Relaxed surfaces of LaAl3 (Cmcm)

Miller indices refer to the conventional cell with roughly a = 4.3 Å, b = 18.7 Å, c = 4.4 Å. A slab's termination, or an adsorbate's site, needn't be the most stable one. Unless it was free, the lattice is the bulk crystal's, which may come from another functional.

A (131) slab (24 Al and 8 La atoms), relaxed in r2SCAN:
32
Lattice="6.2179 0 0 -1.613 10.4633 0 0 0 25.4194" pbc="T T F"
Al 2.235 0.045 7.897
Al 0.27 4.121 8.22
La 5.369 1.156 8.361
Al -1.074 8.613 8.543
Al 2.322 8.624 8.578
La 3.732 5.57 8.753
Al 2.114 2.435 8.939
Al 0.617 6.614 8.982
Al 3.871 2.987 10.75
Al 3.772 9.332 10.708
Al 2.139 7.288 11.247
La 0.671 10.408 11.248
Al -0.78 7.314 11.261
La 0.731 4.208 11.462
Al 5.376 1.189 11.753
Al 3.828 5.308 11.975
Al 0.699 7.926 13.444
Al 0.764 1.581 13.666
La 3.795 9.026 13.958
La 3.856 2.826 14.172
Al -0.911 5.921 14.158
Al 2.387 5.946 14.172
Al 0.755 3.902 14.712
Al 0.656 10.247 14.67
Al 3.91 6.62 16.437
Al 4.026 0.336 16.48
La 0.795 7.664 16.666
Al 2.205 4.611 16.842
Al -0.617 4.621 16.877
La 0.771 1.615 17.058
Al 4.257 9.113 17.199
Al 3.905 2.726 17.522

A (110) slab (18 Al and 6 La atoms), relaxed in r2SCAN:
24
Lattice="4.4242 0 0 0 9.6181 0 0 0 27.5018" pbc="T T F"
La 1.106 3.193 8.026
Al 3.318 5.507 8.45
Al 1.106 6.883 8.627
Al 3.318 1.098 9.427
Al 1.106 9.423 9.375
Al 3.318 3.538 10.263
Al 1.106 5.07 10.601
La 3.318 7.708 11.17
La 1.106 1.896 12.04
Al 3.318 4.577 12.727
Al 1.106 6.06 13.04
Al 1.106 8.546 13.58
Al 3.318 0.08 13.922
Al 3.318 2.566 14.462
Al 1.106 4.049 14.775
La 3.318 6.729 15.462
La 1.106 0.918 16.332
Al 3.318 3.556 16.901
Al 1.106 5.088 17.239
Al 1.106 7.527 18.075
Al 3.318 8.82 18.127
Al 3.318 1.743 18.875
Al 1.106 3.119 19.051
La 3.318 5.433 19.476

A (111) slab (24 Al and 8 La atoms), relaxed in r2SCAN:
32
Lattice="6.2179 0 0 1.535 9.4949 0 0 0 27.4103" pbc="T T F"
Al 6.915 6.813 7.991
La 3.796 7.97 8.139
Al 6.62 9.339 8.396
Al 2.457 5.211 9.143
Al 5.204 5.181 9.111
Al 0.676 0.873 9.886
La 3.864 2.265 10.13
Al 0.736 3.467 10.1
Al 3.867 6.49 11.024
La 6.982 7.615 11.218
Al 3.855 9.029 11.283
Al 2.218 4.698 12.084
Al 5.532 4.724 12.107
Al 3.885 0.481 13.042
La 0.77 1.819 13.147
Al 3.884 3.043 13.359
Al 7.016 5.943 14.051
La 3.913 7.167 14.264
Al 7.016 8.505 14.368
Al 2.465 4.288 15.326
Al 5.369 4.262 15.303
Al 2.363 9.452 16.127
La 3.918 1.371 16.192
Al 0.816 2.496 16.386
Al 3.947 5.519 17.31
La 7.037 6.721 17.28
Al 4.007 8.113 17.524
Al 2.226 3.775 18.268
Al 5.697 3.805 18.3
Al 5.816 9.142 19.014
La 0.887 1.016 19.272
Al 3.985 2.173 19.42

A (150) slab (24 Al and 8 La atoms), relaxed in r2SCAN:
32
Lattice="4.4242 0 0 0 14.3888 0 0 0 25.5756" pbc="T T F"
Al 3.318 2.522 7.913
Al 3.318 5.117 8.008
Al 1.106 10.907 8.242
La 3.318 8.651 8.417
La 1.106 0.193 8.7
Al 1.106 6.26 8.799
Al 3.318 12.036 8.863
Al 1.106 3.575 9.217
Al 3.318 2 10.607
Al 1.106 8.005 10.729
Al 3.318 13.7 10.889
La 3.318 5.343 11.347
La 1.106 11.292 11.483
Al 1.106 2.938 11.82
Al 3.318 8.658 11.799
Al 1.106 0.273 12.073
Al 3.318 12.993 13.503
Al 1.106 4.609 13.777
Al 3.318 10.328 13.755
La 3.318 1.974 14.093
La 1.106 7.923 14.228
Al 1.106 13.955 14.686
Al 3.318 5.261 14.847
Al 1.106 11.266 14.969
Al 3.318 9.692 16.359
Al 1.106 1.23 16.713
Al 3.318 7.006 16.776
La 3.318 13.073 16.875
La 1.106 4.615 17.158
Al 3.318 2.359 17.333
Al 1.106 8.149 17.568
Al 1.106 10.744 17.662
